Relaxed surfaces of Mn5Ga2B2 (Cmce)

Miller indices refer to the conventional cell with roughly a = 13.0 Å, b = 5.5 Å, c = 5.5 Å. A slab's termination, or an adsorbate's site, needn't be the most stable one. Unless it was free, the lattice is the bulk crystal's, which may come from another functional.

A (100) slab (8 B, 8 Ga and 20 Mn atoms), relaxed in r2SCAN:
36
Lattice="5.5205 0 0 0 5.5582 0 0 0 27.2761" pbc="T T F"
Ga 0 0 7.2
Ga 2.76 2.779 7.199
Mn 1.778 0.989 8.803
Mn 4.538 1.791 8.803
Mn 0.983 3.767 8.803
Mn 3.743 4.57 8.803
Mn 0 0 10.271
B 3.402 0.649 10.263
B 0.642 2.13 10.263
Mn 2.76 2.779 10.271
B 4.878 3.428 10.263
B 2.118 4.909 10.263
Mn 1.764 0.985 11.716
Mn 4.524 1.794 11.716
Mn 0.996 3.764 11.716
Mn 3.756 4.574 11.716
Ga 0 0 13.391
Ga 2.76 2.779 13.391
Ga 2.76 0 13.885
Ga 0 2.779 13.885
Mn 0.996 0.985 15.56
Mn 3.756 1.794 15.56
Mn 1.764 3.764 15.56
Mn 4.524 4.574 15.56
Mn 2.76 0 17.005
B 4.878 0.649 17.013
B 2.118 2.13 17.013
Mn 0 2.779 17.005
B 3.402 3.428 17.013
B 0.642 4.909 17.013
Mn 0.983 0.989 18.473
Mn 3.743 1.791 18.473
Mn 1.778 3.767 18.473
Mn 4.538 4.57 18.473
Ga 2.76 0 20.076
Ga 0 2.779 20.077
